Crystal record: CsRb5OTe2 (Cm)

This crystal was derived from K6OPo2 (P-3m1; itself a constructed crystal) by replacing K by Cs, then replacing Po by Te, then replacing 83.3% of the Cs by Rb in an ordered pattern.

Structure relaxed by r2SCAN in our DFT code. Also run on that structure: the hybrid HSE06 (VASP). Relaxed separately: PBEsol (our DFT code).

Computing times, on virtual CPUs of a shared AMD EPYC server
Method | k-points | One run
r2SCAN (our DFT code) | 4×4×4 | 78 s on 1 CPU
PBEsol (our DFT code) | 4×4×4 | 44 s on 1 CPU
r2SCAN+D3(BJ)-ATM (our DFT code) | 4×4×4 | 57 s on 1 CPU
HSE06 (VASP) | 2×2×2 | not given
One run is the wall time to compute the 9-atom cell from scratch, at fixed geometry with those k-points, plus any analysis of its bands, orbitals and charges, which differs between methods.

Spin-orbit coupling is left out of the properties listed below, though the crystal holds Te.

Monoclinic, Cm (No. 8), with a = 13.745 Å, b = 7.962 Å, c = 6.304 Å, β = 91.2°
O 2a (0.0017, 0, 0.992)
Rb 4b (0.4133, 0.242, 0.775), 4b (0.0875, 0.257, 0.223), 2a (0.1701, 0, 0.776)
Cs 2a (0.8327, 0, 0.233)
Te 2a (0.3336, 0, 0.262), 2a (0.6603, 0, 0.742)

Cs has 1 O at 2.80 and 4 Te at 3.86 to 4.02 Å; Rb has 1 O at 2.71 to 2.76 and 4 Te at 3.75 to 4.04 Å.

Property | r2SCAN | HSE06 | PBEsol
Band gap (eV) | 1.87 | 2.47 | 1.51
Formation energy (eV/atom) | −1.198 | n/a | −1.020
Volume per atom (Å³) | 38.32 | n/a | 36.84
Bulk modulus (GPa) | n/a | n/a | 15
Harmonic-mean electron mass (m_e) | 0.314 | n/a | 0.257

In r2SCAN the gap is nearly direct; the valence edge is mainly O p. AK13 in the program VASP disagrees on the harmonic-mean electron mass, giving 0.874 m_e.

At 0 K, r2SCAN finds a vibration that is very soft or unstable, though r2SCAN+D3(BJ)-ATM in our DFT code finds no imaginary vibration at the zone centre. Its r2SCAN energy of mixing from Cs6OTe2 and Rb6OTe2 in the P-3m1 structure is +4 meV/atom.